Relaxed structures: Cd0.1875Zn0.8125O/Cd0.25Zn0.75O on Cd0.1875Zn0.8125O(10−10)

Each layer is strained to the substrate's lattice, and an alloy is one quasirandom cell.

Bulk Cd0.25Zn0.75O, strained in its (10-10) plane (4 Cd, 16 O and 12 Zn atoms), relaxed in r2SCAN+rVV10:
32
Lattice="10.66 0 0 0 6.594 0 0 -3.297 5.7911" pbc="T T T"
Zn 3.999 1.649 0.934
O 5.989 1.551 0.87
Zn 9.299 1.647 0.936
O 0.591 1.771 0.889
O 0.664 4.822 0.911
Zn 3.911 4.944 0.958
Zn 9.371 4.924 0.964
O 5.87 5.065 1.02
O 3.441 0.022 1.839
Zn 6.702 0.006 1.876
O 8.722 -0.017 1.907
Zn 1.335 3.276 1.912
O 3.343 3.277 1.926
Cd 1.282 0.022 1.95
Cd 6.638 3.3 1.977
O 8.825 3.291 1.953
O 6.255 -0.088 3.776
O 0.746 3.295 3.828
Zn 9.429 3.303 3.844
Cd 4.069 -0.02 3.902
Zn 9.275 -0.041 3.851
Zn 3.814 3.31 3.877
O 5.774 3.454 3.942
O 0.591 -0.017 3.996
Zn 1.257 -1.654 4.844
Zn 6.701 -1.674 4.83
O 8.69 -1.702 4.818
Zn 1.25 1.64 4.836
Cd 6.723 1.738 4.842
O 8.9 1.659 4.823
O 3.213 -1.733 4.926
O 3.232 1.73 4.899

A superlattice of the two layers (14 Cd, 64 O and 50 Zn atoms), relaxed in r2SCAN:
128
Lattice="10.66 0 0 0 6.594 0 0 0 22.9858" pbc="T T T"
O 0.462 1.58 0.755
O 0.541 4.999 0.787
Zn 4.116 1.598 0.891
Zn 9.189 1.616 0.908
Zn 4.039 4.998 0.935
Zn 9.265 4.965 0.938
O 6.107 1.661 0.968
O 6.002 4.943 1.185
O 3.471 3.276 1.683
Cd 1.285 3.264 1.819
Cd 1.416 0.024 1.905
O 8.706 3.295 1.887
O 8.622 6.584 1.916
O 3.596 0.026 1.978
Zn 6.631 0.027 2.005
Zn 6.714 3.282 1.955
Cd 4.001 3.295 3.788
Zn 9.299 3.296 3.813
Zn 9.288 6.593 3.808
O 0.592 0.001 3.911
Zn 4.026 0.005 3.907
O 6.017 0.014 3.892
O 0.637 3.294 3.903
O 6.193 3.281 3.852
O 8.685 1.645 4.743
O 8.672 4.946 4.738
Zn 1.257 1.632 4.78
Zn 6.719 1.636 4.785
Zn 1.258 4.959 4.77
O 3.252 5.048 4.844
Zn 6.704 4.954 4.756
O 3.248 1.548 4.853
Zn 4.092 1.632 6.636
O 0.518 1.661 6.567
O 0.514 4.932 6.557
O 6.081 4.949 6.639
Zn 4.093 4.962 6.631
O 6.078 1.645 6.653
Zn 9.237 1.663 6.659
Zn 9.232 4.93 6.652
O 3.494 6.593 7.522
Cd 1.427 3.3 7.63
O 3.614 3.298 7.598
Zn 6.632 3.298 7.605
O 8.624 3.298 7.627
Zn 6.724 6.593 7.552
O 8.717 6.593 7.635
Cd 1.309 6.59 7.686
O 6.229 0.007 9.442
Zn 4.042 3.296 9.534
O 6.032 3.294 9.502
Zn 9.269 3.293 9.508
Cd 4.05 0 9.633
Zn 9.284 0.003 9.555
O 0.567 3.293 9.623
O 0.614 0.002 9.764
Zn 6.704 1.656 10.403
Zn 6.716 4.941 10.379
Zn 1.256 1.705 10.545
O 8.677 1.661 10.488
O 3.236 1.805 10.528
O 3.226 4.789 10.513
Zn 1.249 4.888 10.537
O 8.685 4.932 10.482
O 5.954 1.54 12.224
O 5.937 5.066 12.17
Zn 3.971 4.886 12.334
Zn 3.979 1.708 12.353
Zn 9.302 1.664 12.374
O 0.6 1.797 12.377
O 0.601 4.796 12.372
Zn 9.305 4.92 12.366
O 3.454 6.591 13.136
Zn 6.693 6.574 13.185
Cd 6.609 3.326 13.289
Cd 1.287 6.593 13.337
O 8.707 6.587 13.311
Zn 1.337 3.299 13.382
O 3.349 3.3 13.377
O 8.788 3.294 13.384
O 6.216 6.476 15.089
Cd 4.034 6.568 15.235
Zn 9.281 6.558 15.241
O 0.728 3.302 15.271
Zn 3.851 3.311 15.312
Zn 9.408 3.308 15.257
O 5.807 3.449 15.29
O 0.603 6.579 15.387
Zn 1.25 1.64 16.231
Cd 6.702 1.696 16.192
O 8.881 1.653 16.219
Zn 1.258 4.946 16.247
Zn 6.697 4.929 16.203
O 8.681 4.909 16.215
O 3.241 1.717 16.286
O 3.222 4.872 16.323
O 6.003 4.857 18.049
O 0.653 1.536 18.086
Zn 9.353 1.632 18.146
Zn 3.927 1.652 18.134
Zn 4.018 4.944 18.118
Zn 9.281 4.951 18.12
O 0.578 5.07 18.069
O 5.888 1.758 18.188
O 3.446 3.319 19.027
O 8.8 0 19.12
Cd 1.279 3.325 19.117
Zn 6.692 3.301 19.074
O 8.712 3.285 19.093
Zn 1.344 6.581 19.051
O 3.358 6.578 19.098
Cd 6.618 0.004 19.213
O 0.733 6.585 20.933
Zn 3.821 0.012 21.034
Zn 9.413 0.008 21.008
O 6.191 3.216 20.973
Zn 9.287 3.269 21.035
Cd 4.002 3.27 21.117
O 5.779 0.153 21.205
O 0.616 3.283 21.176
Zn 1.242 1.599 21.972
O 8.667 1.603 21.955
Zn 1.249 4.972 21.971
O 8.851 4.964 21.967
O 3.208 1.518 22.135
Zn 6.697 1.659 22.052
Cd 6.684 5.003 22.107
O 3.247 5.066 22.115
